Relaxed structures from a DFT study of these cases:
- HfCl4 adsorbed on a full inhibitor layer of trimethylamine (bound by NMe3 → C3H8N* + ½ H2; 3.2 per nm²) on bare Ru(0001)
- the reaction HfCl4 → HfCl3* + Cl* at a full inhibitor layer of trimethylamine (bound by NMe3 → C3H8N* + ½ H2; 3.2 per nm²) on bare Ru(0001)
- the reaction [C3H8N]* + HfCl4 → Cl* + [C3H8N]HfCl3* at a full inhibitor layer of trimethylamine (bound by NMe3 → C3H8N* + ½ H2; 3.2 per nm²) on bare Ru(0001)
- HfCl4 adsorbed on a full inhibitor layer of trimethylamine (bound by NMe3 → C3H8N* + ½ H2; 3.2 per nm²), less one molecule per cell, on bare Ru(0001)
- the reaction HfCl4 → HfCl3* + Cl* at a full inhibitor layer of trimethylamine (bound by NMe3 → C3H8N* + ½ H2; 3.2 per nm²), less one molecule per cell, on bare Ru(0001)

They can include metastable forms and reference structures, such as a clean host or a free molecule. Learned potentials proposed many of the starting structures, and made any amorphous part.

A slab (C15Cl4H40HfN5Ru100), relaxed in r2SCAN+rVV10 with the first 50 atoms held:
165
Lattice="13.485 0 0 -6.7425 11.6784 0 0 0 27.5" pbc="T T F"
Ru 0 1.557 6
Ru 2.697 1.557 6
Ru 5.394 1.557 6
Ru 8.091 1.557 6
Ru 10.788 1.557 6
Ru -1.349 3.893 6
Ru 1.348 3.893 6
Ru 4.045 3.893 6
Ru 6.742 3.893 6
Ru 9.439 3.893 6
Ru -2.697 6.229 6
Ru 0 6.229 6
Ru 2.697 6.229 6
Ru 5.394 6.229 6
Ru 8.091 6.229 6
Ru -4.046 8.564 6
Ru -1.349 8.564 6
Ru 1.348 8.564 6
Ru 4.045 8.564 6
Ru 6.742 8.564 6
Ru -5.394 10.9 6
Ru -2.697 10.9 6
Ru 0 10.9 6
Ru 2.697 10.9 6
Ru 5.394 10.9 6
Ru 1.348 0.779 8.126
Ru 4.045 0.779 8.126
Ru 6.742 0.779 8.126
Ru 9.439 0.779 8.126
Ru 12.136 0.779 8.126
Ru 0 3.114 8.126
Ru 2.697 3.114 8.126
Ru 5.394 3.114 8.126
Ru 8.091 3.114 8.126
Ru 10.788 3.114 8.126
Ru -1.349 5.45 8.126
Ru 1.348 5.45 8.126
Ru 4.045 5.45 8.126
Ru 6.742 5.45 8.126
Ru 9.439 5.45 8.126
Ru -2.697 7.786 8.126
Ru 0 7.786 8.126
Ru 2.697 7.786 8.126
Ru 5.394 7.786 8.126
Ru 8.091 7.786 8.126
Ru -4.046 10.121 8.126
Ru -1.349 10.121 8.126
Ru 1.348 10.121 8.126
Ru 4.045 10.121 8.126
Ru 6.742 10.121 8.126
Ru -0.011 1.558 10.241
Ru 5.392 1.561 10.246
Ru 8.099 1.567 10.24
Ru 10.786 1.557 10.236
Ru 6.751 3.895 10.227
Ru 9.44 3.892 10.247
Ru -2.698 6.233 10.244
Ru 2.694 6.223 10.248
Ru 5.393 6.229 10.25
Ru 8.092 6.216 10.245
Ru -4.037 8.563 10.24
Ru -1.342 8.562 10.238
Ru 1.339 8.574 10.238
Ru 4.054 8.562 10.248
Ru -5.393 10.888 10.242
Ru 5.397 10.906 10.245
Ru 2.703 1.571 10.268
Ru -1.351 3.887 10.259
Ru 1.353 3.88 10.266
Ru 4.037 3.888 10.251
Ru -0.005 6.237 10.26
Ru 6.734 8.56 10.256
Ru -2.698 10.891 10.257
Ru 0.002 10.901 10.254
Ru 2.694 10.902 10.259
Ru 4.061 0.724 12.278
Ru 1.331 0.79 12.298
Ru 6.76 0.778 12.314
Ru 5.35 3.125 12.328
Ru 8.065 3.078 12.333
Ru 10.833 3.107 12.282
Ru -0.021 3.158 12.302
Ru -1.328 5.426 12.284
Ru 1.333 5.424 12.281
Ru 9.444 5.42 12.346
Ru 4.062 5.487 12.283
Ru 6.717 5.454 12.278
Ru 5.387 7.746 12.29
Ru 2.697 7.788 12.317
Ru 8.1 7.785 12.3
Ru -1.389 10.131 12.29
Ru 4.062 10.124 12.27
Ru 6.727 10.1 12.328
Ru -4.006 10.153 12.283
Ru 9.463 0.765 12.353
Ru 12.21 0.776 12.355
Ru 2.72 3.132 12.404
Ru -2.776 7.788 12.356
Ru -0.027 7.77 12.354
Ru 1.37 10.051 12.354
C 7.795 2.004 14.137
C -3.963 7.441 14.122
C 1.693 8.863 14.128
C -0.174 0.366 14.151
H 0.922 0.674 14.201
H 6.967 1.207 14.189
H 8.416 7.763 14.171
H 2.518 8.042 14.164
H 10.192 3.015 14.434
C 4.845 3.091 14.39
N 9.024 1.271 14.524
N 9.515 6.008 14.509
N 0.443 8.151 14.508
H 4.481 10.542 14.505
N 6.579 10.595 14.482
N 3.367 3.128 14.575
H -1.885 5.971 14.614
H -0.666 9.94 14.637
H 3.342 5.223 14.768
H 7.437 5.896 14.814
H 1.363 6.305 14.802
H 3.209 1.049 14.861
H 5.227 2.182 14.861
H 7.463 2.674 14.95
H 5.292 3.959 14.888
H -3.558 8.067 14.936
H -4.845 10.457 14.877
H 12.901 0.96 14.986
H 2.058 9.467 14.971
C 10.009 2.17 15.115
C 5.325 10.187 15.118
H 1.205 11.266 15.117
C -2.742 5.699 15.24
C -0.472 9.039 15.232
H 5.284 9.1 15.196
H 10.94 1.636 15.291
C 2.965 4.34 15.295
H 1.878 4.386 15.33
C 2.921 1.974 15.368
C 8.361 5.66 15.352
C 0.733 6.992 15.363
H -1.413 8.521 15.41
C -5.795 10.24 15.376
C 8.71 0.244 15.525
H 1.837 2.004 15.472
H 10.793 4.641 15.471
H 8.379 4.593 15.573
H -0.188 6.484 15.637
H 7.643 9.176 15.608
H 2.862 11.349 15.768
H 9.62 2.583 16.063
H 5.24 10.645 16.116
H -2.705 6.277 16.177
H -0.026 9.336 16.194
H 3.375 4.326 16.316
H 8.395 6.228 16.293
H 1.257 7.318 16.274
H -5.865 10.819 16.308
H 8.336 0.724 16.441
H 3.385 2.007 16.365
Cl -0.429 3.433 16.714
Cl 11.245 0.624 18.446
Hf 11.792 2.866 18.559
Cl 9.886 4.169 18.63
Cl -0.448 3.245 20.459

A slab (C15Cl4H40HfN5Ru100), relaxed in r2SCAN+rVV10 with the first 50 atoms held:
165
Lattice="13.485 0 0 -6.7425 11.6784 0 0 0 27.5" pbc="T T F"
Ru 0 1.557 6
Ru 2.697 1.557 6
Ru 5.394 1.557 6
Ru 8.091 1.557 6
Ru 10.788 1.557 6
Ru -1.349 3.893 6
Ru 1.348 3.893 6
Ru 4.045 3.893 6
Ru 6.742 3.893 6
Ru 9.439 3.893 6
Ru -2.697 6.229 6
Ru 0 6.229 6
Ru 2.697 6.229 6
Ru 5.394 6.229 6
Ru 8.091 6.229 6
Ru -4.046 8.564 6
Ru -1.349 8.564 6
Ru 1.348 8.564 6
Ru 4.045 8.564 6
Ru 6.742 8.564 6
Ru -5.394 10.9 6
Ru -2.697 10.9 6
Ru 0 10.9 6
Ru 2.697 10.9 6
Ru 5.394 10.9 6
Ru 1.348 0.779 8.126
Ru 4.045 0.779 8.126
Ru 6.742 0.779 8.126
Ru 9.439 0.779 8.126
Ru 12.136 0.779 8.126
Ru 0 3.114 8.126
Ru 2.697 3.114 8.126
Ru 5.394 3.114 8.126
Ru 8.091 3.114 8.126
Ru 10.788 3.114 8.126
Ru -1.349 5.45 8.126
Ru 1.348 5.45 8.126
Ru 4.045 5.45 8.126
Ru 6.742 5.45 8.126
Ru 9.439 5.45 8.126
Ru -2.697 7.786 8.126
Ru 0 7.786 8.126
Ru 2.697 7.786 8.126
Ru 5.394 7.786 8.126
Ru 8.091 7.786 8.126
Ru -4.046 10.121 8.126
Ru -1.349 10.121 8.126
Ru 1.348 10.121 8.126
Ru 4.045 10.121 8.126
Ru 6.742 10.121 8.126
Ru 2.691 1.562 10.249
Ru 5.395 1.573 10.24
Ru 8.097 1.579 10.243
Ru 4.043 3.89 10.249
Ru 6.754 3.901 10.223
Ru 9.446 3.89 10.246
Ru -2.696 6.22 10.239
Ru 2.694 6.219 10.248
Ru 8.093 6.229 10.247
Ru -4.059 8.566 10.241
Ru 1.34 8.571 10.238
Ru 4.047 8.563 10.236
Ru 6.74 8.564 10.228
Ru -5.393 10.894 10.249
Ru -0.008 10.898 10.25
Ru 5.392 10.888 10.235
Ru 0.005 1.559 10.255
Ru 10.795 1.552 10.26
Ru -1.348 3.892 10.259
Ru 1.34 3.889 10.259
Ru -0.008 6.234 10.26
Ru 5.397 6.22 10.26
Ru -1.335 8.566 10.265
Ru -2.699 10.892 10.26
Ru 2.689 10.894 10.252
Ru 1.358 0.775 12.282
Ru 4.08 0.762 12.311
Ru 6.776 0.771 12.297
Ru 9.43 0.781 12.34
Ru 12.167 0.759 12.318
Ru -0.019 3.126 12.308
Ru 5.334 3.097 12.335
Ru 8.066 3.08 12.335
Ru 10.829 3.118 12.289
Ru -1.327 5.423 12.29
Ru 1.333 5.424 12.285
Ru 6.71 5.444 12.288
Ru 9.43 5.421 12.348
Ru 4.064 5.469 12.289
Ru 5.417 7.736 12.276
Ru -2.72 7.811 12.298
Ru 2.711 7.788 12.305
Ru 8.153 7.772 12.343
Ru -1.369 10.134 12.29
Ru 6.771 10.091 12.35
Ru -4.038 10.156 12.29
Ru 4.1 10.155 12.318
Ru 2.671 3.134 12.358
Ru -0.002 7.772 12.363
Ru 1.376 10.05 12.356
C 7.769 2.015 14.131
C -4.209 7.46 14.131
C 1.722 8.869 14.128
C 4.917 10.878 14.147
H 11.92 0.307 14.231
H 4.346 1.2 14.236
H 6.938 1.218 14.165
C 4.514 2.325 14.157
H -3.116 7.82 14.177
H 2.565 8.069 14.156
N 3.221 2.954 14.506
H 10.182 2.998 14.475
N 9.326 6.026 14.514
N 0.488 8.128 14.509
H 5.168 8.291 14.501
N 6.166 10.155 14.489
N 8.977 1.275 14.569
H 7.228 5.897 14.638
H 4.053 4.887 14.657
H -0.665 9.884 14.675
H 2.307 1.106 14.813
H -2.087 5.959 14.804
H 1.439 6.285 14.757
H 7.412 2.681 14.938
H 4.171 10.757 14.947
H 0.442 0.237 14.951
H 5.258 2.486 14.955
H -4.626 8.071 14.951
H 2.076 9.488 14.965
C 5.846 8.881 15.139
H 1.122 11.287 15.15
C 9.945 2.184 15.176
C 3.428 4.201 15.244
C 8.111 5.647 15.241
C 2.376 2.071 15.318
C 0.793 6.951 15.333
H 6.757 8.314 15.316
C -0.432 8.988 15.262
H 10.86 1.651 15.429
H 1.38 2.503 15.403
H 8.121 4.577 15.438
H 2.464 4.663 15.442
C -2.999 5.744 15.367
C 7.033 10.929 15.389
H -1.355 8.446 15.464
H -5.486 10.431 15.484
C 8.586 0.291 15.589
H -0.124 6.42 15.582
H 10.492 4.696 15.65
H 2.712 11.418 15.948
H 9.513 2.636 16.086
H 5.328 9.069 16.094
H 3.936 3.989 16.197
H 8.058 6.195 16.195
H 0.031 9.29 16.214
H 2.818 1.932 16.317
H -3.037 6.363 16.277
H 1.309 7.259 16.256
H 8.129 0.813 16.443
H 6.56 11.031 16.376
Cl -0.626 3.639 16.921
Cl 11.224 0.548 18.365
Hf 11.565 2.818 18.644
Cl 9.551 3.95 18.722
Cl -0.803 3.158 20.628

A slab (C15H40N5Ru100), relaxed in r2SCAN+rVV10 with the first 50 atoms held:
160
Lattice="13.485 0 0 -6.7425 11.6784 0 0 0 25" pbc="T T F"
Ru 0 1.557 6
Ru 2.697 1.557 6
Ru 5.394 1.557 6
Ru 8.091 1.557 6
Ru 10.788 1.557 6
Ru -1.349 3.893 6
Ru 1.348 3.893 6
Ru 4.045 3.893 6
Ru 6.742 3.893 6
Ru 9.439 3.893 6
Ru -2.697 6.229 6
Ru 0 6.229 6
Ru 2.697 6.229 6
Ru 5.394 6.229 6
Ru 8.091 6.229 6
Ru -4.046 8.564 6
Ru -1.349 8.564 6
Ru 1.348 8.564 6
Ru 4.045 8.564 6
Ru 6.742 8.564 6
Ru -5.394 10.9 6
Ru -2.697 10.9 6
Ru 0 10.9 6
Ru 2.697 10.9 6
Ru 5.394 10.9 6
Ru 1.348 0.779 8.126
Ru 4.045 0.779 8.126
Ru 6.742 0.779 8.126
Ru 9.439 0.779 8.126
Ru 12.136 0.779 8.126
Ru 0 3.114 8.126
Ru 2.697 3.114 8.126
Ru 5.394 3.114 8.126
Ru 8.091 3.114 8.126
Ru 10.788 3.114 8.126
Ru -1.349 5.45 8.126
Ru 1.348 5.45 8.126
Ru 4.045 5.45 8.126
Ru 6.742 5.45 8.126
Ru 9.439 5.45 8.126
Ru -2.697 7.786 8.126
Ru 0 7.786 8.126
Ru 2.697 7.786 8.126
Ru 5.394 7.786 8.126
Ru 8.091 7.786 8.126
Ru -4.046 10.121 8.126
Ru -1.349 10.121 8.126
Ru 1.348 10.121 8.126
Ru 4.045 10.121 8.126
Ru 6.742 10.121 8.126
Ru 5.394 1.572 10.241
Ru 8.097 1.577 10.243
Ru 4.042 3.89 10.249
Ru 6.753 3.9 10.223
Ru 9.444 3.89 10.246
Ru -2.697 6.22 10.24
Ru 2.694 6.221 10.247
Ru 8.094 6.229 10.248
Ru -4.059 8.566 10.242
Ru 1.341 8.571 10.239
Ru 4.046 8.563 10.235
Ru 6.741 8.564 10.228
Ru -0.007 10.898 10.249
Ru 5.393 10.889 10.235
Ru 0.003 1.558 10.255
Ru 2.691 1.563 10.251
Ru 10.793 1.552 10.261
Ru -1.349 3.892 10.257
Ru 1.34 3.891 10.258
Ru -0.008 6.234 10.258
Ru 5.398 6.222 10.258
Ru -1.337 8.566 10.264
Ru -5.391 10.895 10.25
Ru -2.7 10.893 10.26
Ru 2.689 10.895 10.255
Ru 1.356 0.776 12.283
Ru 4.073 0.765 12.317
Ru 6.775 0.769 12.298
Ru 9.429 0.784 12.344
Ru 12.166 0.758 12.318
Ru -0.019 3.128 12.305
Ru 5.333 3.096 12.334
Ru 8.064 3.078 12.334
Ru 10.827 3.118 12.29
Ru -1.328 5.422 12.288
Ru 1.331 5.427 12.283
Ru 6.709 5.442 12.286
Ru 9.431 5.419 12.349
Ru 4.065 5.47 12.287
Ru 5.419 7.738 12.275
Ru -2.721 7.811 12.299
Ru 2.711 7.788 12.306
Ru 8.153 7.77 12.346
Ru -1.37 10.134 12.288
Ru 6.77 10.093 12.348
Ru -4.038 10.158 12.291
Ru 4.102 10.156 12.317
Ru 2.67 3.142 12.358
Ru -0.005 7.773 12.361
Ru 1.373 10.049 12.358
C 7.759 2.011 14.13
C -4.202 7.454 14.131
C 1.721 8.866 14.13
H 11.909 0.302 14.235
H 4.294 1.192 14.242
H 6.931 1.209 14.164
C 4.495 2.311 14.154
H -3.109 7.814 14.176
H 2.565 8.066 14.158
C 4.911 10.873 14.152
N 3.226 2.984 14.513
H 10.159 3.008 14.5
N 9.335 6.02 14.522
N 0.485 8.125 14.508
H 5.155 8.296 14.507
N 6.164 10.153 14.488
N 8.969 1.28 14.577
H 4.144 4.88 14.642
H 7.237 5.903 14.641
H -0.661 9.883 14.68
H 2.233 1.181 14.843
H -2.081 5.973 14.813
H 1.455 6.292 14.754
H 0.441 0.233 14.947
H 5.25 2.455 14.944
H 7.392 2.676 14.935
H -4.617 8.067 14.951
H 2.074 9.48 14.971
H 4.168 10.747 14.954
C 5.854 8.874 15.131
H 1.134 11.271 15.133
C 9.92 2.198 15.202
C 3.491 4.228 15.237
C 8.117 5.644 15.245
C 2.358 2.142 15.344
C 0.786 6.941 15.324
H 6.766 8.3 15.276
C -0.434 8.982 15.262
H 1.382 2.619 15.449
H 8.118 4.573 15.434
H 2.551 4.737 15.435
C -2.989 5.751 15.38
C 7.031 10.926 15.386
H 10.834 1.673 15.475
H -0.13 6.393 15.54
H -1.36 8.443 15.457
H -5.488 10.428 15.483
C 8.577 0.288 15.587
H 10.516 4.705 15.674
H 2.705 11.428 15.961
H 9.474 2.645 16.106
H 5.365 9.054 16.102
H 3.996 4.003 16.189
H 8.063 6.189 16.201
H 0.027 9.277 16.218
H 2.813 1.983 16.334
H -3.033 6.382 16.281
H 1.272 7.243 16.265
H 8.091 0.799 16.432
H 6.558 11.03 16.375

A slab (C15H40N5Ru100), relaxed in r2SCAN+rVV10 with the first 50 atoms held:
160
Lattice="13.485 0 0 -6.7425 11.6784 0 0 0 25" pbc="T T F"
Ru 0 1.557 6
Ru 2.697 1.557 6
Ru 5.394 1.557 6
Ru 8.091 1.557 6
Ru 10.788 1.557 6
Ru -1.349 3.893 6
Ru 1.348 3.893 6
Ru 4.045 3.893 6
Ru 6.742 3.893 6
Ru 9.439 3.893 6
Ru -2.697 6.229 6
Ru 0 6.229 6
Ru 2.697 6.229 6
Ru 5.394 6.229 6
Ru 8.091 6.229 6
Ru -4.046 8.564 6
Ru -1.349 8.564 6
Ru 1.348 8.564 6
Ru 4.045 8.564 6
Ru 6.742 8.564 6
Ru -5.394 10.9 6
Ru -2.697 10.9 6
Ru 0 10.9 6
Ru 2.697 10.9 6
Ru 5.394 10.9 6
Ru 1.348 0.779 8.126
Ru 4.045 0.779 8.126
Ru 6.742 0.779 8.126
Ru 9.439 0.779 8.126
Ru 12.136 0.779 8.126
Ru 0 3.114 8.126
Ru 2.697 3.114 8.126
Ru 5.394 3.114 8.126
Ru 8.091 3.114 8.126
Ru 10.788 3.114 8.126
Ru -1.349 5.45 8.126
Ru 1.348 5.45 8.126
Ru 4.045 5.45 8.126
Ru 6.742 5.45 8.126
Ru 9.439 5.45 8.126
Ru -2.697 7.786 8.126
Ru 0 7.786 8.126
Ru 2.697 7.786 8.126
Ru 5.394 7.786 8.126
Ru 8.091 7.786 8.126
Ru -4.046 10.121 8.126
Ru -1.349 10.121 8.126
Ru 1.348 10.121 8.126
Ru 4.045 10.121 8.126
Ru 6.742 10.121 8.126
Ru -0.01 1.552 10.238
Ru 5.396 1.554 10.238
Ru 8.101 1.566 10.237
Ru 10.785 1.556 10.24
Ru 4.044 3.882 10.245
Ru 6.751 3.891 10.229
Ru 9.445 3.893 10.245
Ru -2.695 6.222 10.236
Ru -4.061 8.564 10.243
Ru 1.343 8.57 10.245
Ru 4.057 8.562 10.249
Ru 6.737 8.559 10.242
Ru -5.394 10.883 10.241
Ru 5.394 10.907 10.246
Ru 2.703 1.566 10.259
Ru -1.35 3.888 10.258
Ru 1.355 3.884 10.26
Ru -0.002 6.234 10.259
Ru 2.701 6.225 10.268
Ru 5.394 6.24 10.256
Ru 8.096 6.234 10.25
Ru -1.333 8.564 10.262
Ru -2.7 10.891 10.256
Ru -0.001 10.898 10.257
Ru 2.693 10.906 10.258
Ru 4.059 0.732 12.28
Ru 1.334 0.79 12.296
Ru 6.76 0.791 12.317
Ru 8.065 3.081 12.323
Ru 10.834 3.113 12.284
Ru -0.022 3.157 12.294
Ru 5.357 3.169 12.314
Ru -1.32 5.419 12.287
Ru 1.327 5.424 12.285
Ru 4.062 5.434 12.332
Ru 9.444 5.418 12.342
Ru 6.75 5.473 12.272
Ru -2.722 7.809 12.297
Ru 2.711 7.797 12.318
Ru 5.41 7.763 12.295
Ru -1.374 10.144 12.289
Ru 4.066 10.123 12.271
Ru 6.733 10.091 12.338
Ru -4.009 10.15 12.286
Ru 9.458 0.77 12.36
Ru 12.213 0.777 12.352
Ru 2.695 3.094 12.368
Ru -0.008 7.77 12.362
Ru 8.15 7.765 12.364
Ru 1.376 10.051 12.357
C 7.745 2.014 14.127
C -4.171 7.421 14.129
C 1.692 8.881 14.141
C -0.171 0.414 14.151
H 0.928 0.731 14.204
H 6.909 1.216 14.175
C 4.587 3.881 14.179
H -3.076 7.775 14.173
H 2.513 8.061 14.173
H 4.293 4.978 14.274
H 4.413 1.271 14.473
N 8.975 1.289 14.532
H 10.142 3.034 14.459
N 3.361 3.107 14.515
N 9.358 5.987 14.515
N 0.438 8.17 14.517
H 4.475 10.612 14.513
N 6.573 10.648 14.501
H 7.262 5.904 14.641
H -0.693 9.947 14.625
H -2.057 5.916 14.797
H 1.394 6.357 14.832
H 7.395 2.675 14.941
H -4.857 10.469 14.901
H 12.895 1.019 14.975
H 5.35 3.785 14.974
H 2.22 4.773 15.004
H -4.583 8.021 14.952
H 2.054 9.486 14.984
C 3.722 1.826 15.128
C 9.943 2.196 15.144
C 5.313 10.262 15.139
H 1.164 11.272 15.097
C 8.138 5.622 15.24
C -0.48 9.059 15.235
H 5.262 9.177 15.237
H 2.828 1.227 15.297
H 10.873 1.667 15.347
C 2.468 3.812 15.442
H 8.125 4.549 15.423
C -2.965 5.714 15.371
C 0.717 7.015 15.375
H -1.413 8.535 15.437
C -5.813 10.304 15.409
C 8.652 0.257 15.524
H 1.548 3.238 15.567
H -0.202 6.472 15.592
H 10.529 4.673 15.683
H 7.588 9.254 15.688
H 2.805 11.369 15.781
H 4.239 2.002 16.085
H 9.535 2.607 16.083
H 5.226 10.74 16.129
H 8.093 6.163 16.199
H -0.026 9.379 16.186
H -2.997 6.36 16.263
H 1.188 7.342 16.314
H -5.866 10.925 16.316
H 8.252 0.73 16.433
H 2.96 3.957 16.416

A slab (C15H40N5Ru100), relaxed in r2SCAN+rVV10 with the first 50 atoms held:
160
Lattice="13.485 0 0 -6.7425 11.6784 0 0 0 25" pbc="T T F"
Ru 0 1.557 6
Ru 2.697 1.557 6
Ru 5.394 1.557 6
Ru 8.091 1.557 6
Ru 10.788 1.557 6
Ru -1.349 3.893 6
Ru 1.348 3.893 6
Ru 4.045 3.893 6
Ru 6.742 3.893 6
Ru 9.439 3.893 6
Ru -2.697 6.229 6
Ru 0 6.229 6
Ru 2.697 6.229 6
Ru 5.394 6.229 6
Ru 8.091 6.229 6
Ru -4.046 8.564 6
Ru -1.349 8.564 6
Ru 1.348 8.564 6
Ru 4.045 8.564 6
Ru 6.742 8.564 6
Ru -5.394 10.9 6
Ru -2.697 10.9 6
Ru 0 10.9 6
Ru 2.697 10.9 6
Ru 5.394 10.9 6
Ru 1.348 0.779 8.126
Ru 4.045 0.779 8.126
Ru 6.742 0.779 8.126
Ru 9.439 0.779 8.126
Ru 12.136 0.779 8.126
Ru 0 3.114 8.126
Ru 2.697 3.114 8.126
Ru 5.394 3.114 8.126
Ru 8.091 3.114 8.126
Ru 10.788 3.114 8.126
Ru -1.349 5.45 8.126
Ru 1.348 5.45 8.126
Ru 4.045 5.45 8.126
Ru 6.742 5.45 8.126
Ru 9.439 5.45 8.126
Ru -2.697 7.786 8.126
Ru 0 7.786 8.126
Ru 2.697 7.786 8.126
Ru 5.394 7.786 8.126
Ru 8.091 7.786 8.126
Ru -4.046 10.121 8.126
Ru -1.349 10.121 8.126
Ru 1.348 10.121 8.126
Ru 4.045 10.121 8.126
Ru 6.742 10.121 8.126
Ru -0.012 1.558 10.239
Ru 5.392 1.557 10.244
Ru 8.098 1.567 10.241
Ru 10.785 1.557 10.237
Ru 6.751 3.893 10.229
Ru 9.439 3.893 10.247
Ru -2.698 6.234 10.244
Ru 5.395 6.232 10.246
Ru 8.093 6.218 10.246
Ru -4.037 8.564 10.241
Ru -1.341 8.563 10.238
Ru 1.34 8.574 10.238
Ru 4.054 8.562 10.248
Ru -5.393 10.887 10.24
Ru 5.396 10.906 10.246
Ru 2.703 1.57 10.265
Ru -1.351 3.887 10.258
Ru 1.354 3.881 10.265
Ru 4.04 3.886 10.252
Ru -0.004 6.238 10.259
Ru 2.696 6.223 10.25
Ru 6.734 8.56 10.259
Ru -2.698 10.89 10.256
Ru 0.002 10.902 10.257
Ru 2.694 10.903 10.258
Ru 4.057 0.728 12.278
Ru 1.33 0.792 12.293
Ru 6.758 0.782 12.32
Ru 5.348 3.139 12.324
Ru 8.065 3.08 12.332
Ru 10.833 3.108 12.281
Ru -0.023 3.158 12.299
Ru -1.327 5.425 12.283
Ru 1.336 5.424 12.282
Ru 9.448 5.419 12.346
Ru 4.053 5.485 12.281
Ru 6.725 5.458 12.275
Ru 5.386 7.747 12.292
Ru 2.697 7.789 12.32
Ru 8.1 7.786 12.303
Ru -1.388 10.13 12.29
Ru 4.061 10.124 12.271
Ru 6.726 10.101 12.331
Ru -4.005 10.153 12.282
Ru 9.46 0.767 12.355
Ru 12.209 0.776 12.357
Ru 2.718 3.127 12.402
Ru -2.775 7.788 12.357
Ru -0.029 7.77 12.354
Ru 1.37 10.051 12.355
C 7.788 2.008 14.137
C -3.952 7.433 14.126
C 1.69 8.856 14.13
C -0.171 0.382 14.151
H 0.925 0.696 14.189
H 6.944 1.228 14.2
H 8.427 7.749 14.178
H 2.51 8.03 14.169
C 4.824 3.35 14.372
N 9.014 1.272 14.526
H 10.175 3.019 14.452
N 9.532 5.998 14.517
N 0.436 8.151 14.511
H 4.497 10.549 14.534
N 6.593 10.611 14.488
N 3.366 3.102 14.575
H -1.869 5.976 14.617
H -0.66 9.948 14.631
H 3.607 1.007 14.717
H 5.049 4.366 14.714
H 7.455 5.888 14.821
H 1.313 6.28 14.809
H 7.472 2.694 14.942
H 2.977 5.128 14.908
H -3.546 8.06 14.939
H -4.825 10.48 14.853
H 12.91 0.977 14.99
H 5.394 2.65 14.992
H 2.056 9.46 14.972
C 9.988 2.176 15.133
C 5.348 10.204 15.141
H 1.197 11.26 15.095
C -2.722 5.7 15.247
C -0.474 9.048 15.23
H 5.312 9.117 15.227
H 10.92 1.647 15.322
C 3.177 1.836 15.292
H 2.114 1.65 15.438
H 1.673 4.028 15.407
C 2.756 4.169 15.379
C 8.378 5.651 15.359
C 0.717 6.996 15.374
H -1.419 8.538 15.408
C -5.768 10.26 15.365
C 8.696 0.237 15.516
H -2.659 4.643 15.488
H 8.395 4.585 15.578
H 7.677 9.195 15.596
H -0.211 6.518 15.678
H 2.847 11.342 15.759
H 9.591 2.582 16.078
H 5.273 10.668 16.138
H -2.687 6.29 16.178
H -0.027 9.347 16.192
H 3.676 1.889 16.271
H 8.411 6.222 16.299
H 1.271 7.32 16.268
H -5.824 10.837 16.3
H 8.31 0.708 16.432
H 3.168 4.159 16.399
